Relaxed structures: Fm-3m Pt(111) on P63/mmc Mg(0001)

4 cells of Pt(111) on 3 of Mg(0001), with [1-10] along [1-100]; the film is strained by −2.2% and −2.2% in the plane and +3.2% along its normal. The learned potential PET-MAD placed the film on the substrate, for up to three pairs of terminations. DFT then relaxed up to 6 Å on each side of the interface, with the rest of the substrate held and the rest of the film rigid, and the same atoms of each slab alone.

The interface (Mg15Pt24), relaxed in r2SCAN+rVV10:
39
Lattice="0 5.4417 0 -4.7126 -2.7208 0 0 0 38.4" pbc="T T F"
Mg -3.142 -1.814 7.042
Mg -1.571 0.907 7.042
Mg 0 3.628 7.042
Mg -4.711 -0.908 9.659
Mg -3.14 1.813 9.659
Mg -1.57 4.534 9.659
Mg -3.142 -1.814 12.256
Mg -1.571 0.907 12.256
Mg 0 3.628 12.256
Mg -1.59 -0.912 14.822
Mg -3.158 1.8 14.796
Mg -0.022 1.814 14.807
Mg -4.699 0.916 17.409
Mg -1.565 0.912 17.405
Mg -3.225 3.534 17.361
Pt -0.624 -0.297 19.542
Pt -3.017 1.078 19.553
Pt -0.654 2.397 19.555
Pt -2.975 -1.629 19.802
Pt -4.551 -1.616 22.042
Pt -2.178 -0.239 22.041
Pt -4.547 1.102 22.005
Pt -2.181 2.457 22.043
Pt -3.705 -0.162 24.375
Pt -1.347 1.196 24.371
Pt -3.704 2.555 24.377
Pt -1.346 3.918 24.375
Pt -2.864 -1.431 26.702
Pt -0.508 -0.071 26.702
Pt -2.864 1.29 26.702
Pt -0.508 2.65 26.702
Pt -4.435 -1.432 29.029
Pt -2.078 -0.072 29.029
Pt -4.435 1.289 29.029
Pt -2.078 2.649 29.029
Pt -3.65 -0.069 31.398
Pt -1.293 1.291 31.398
Pt -3.65 2.652 31.398
Pt -1.293 4.012 31.398

The strained slab of Fm-3m Pt(111) alone (Pt24), relaxed in r2SCAN+rVV10:
24
Lattice="0 5.4417 0 -4.7126 -2.7208 0 0 0 25.6" pbc="T T F"
Pt -3.708 -0.184 6.928
Pt -1.352 1.177 6.929
Pt -3.708 2.537 6.928
Pt -1.352 3.898 6.928
Pt -2.683 -1.128 9.307
Pt -0.326 0.233 9.308
Pt -2.683 1.593 9.308
Pt -0.327 2.954 9.307
Pt -3.93 -0.568 11.656
Pt -1.574 0.792 11.656
Pt -3.93 2.153 11.656
Pt -1.574 3.513 11.656
Pt -2.933 -1.562 14.003
Pt -0.577 -0.201 14.003
Pt -2.933 1.159 14.003
Pt -0.577 2.52 14.003
Pt -4.503 -1.562 16.33
Pt -2.147 -0.202 16.33
Pt -4.503 1.158 16.33
Pt -2.147 2.519 16.33
Pt -3.718 -0.199 18.699
Pt -1.362 1.161 18.699
Pt -3.718 2.521 18.699
Pt -1.362 3.882 18.699
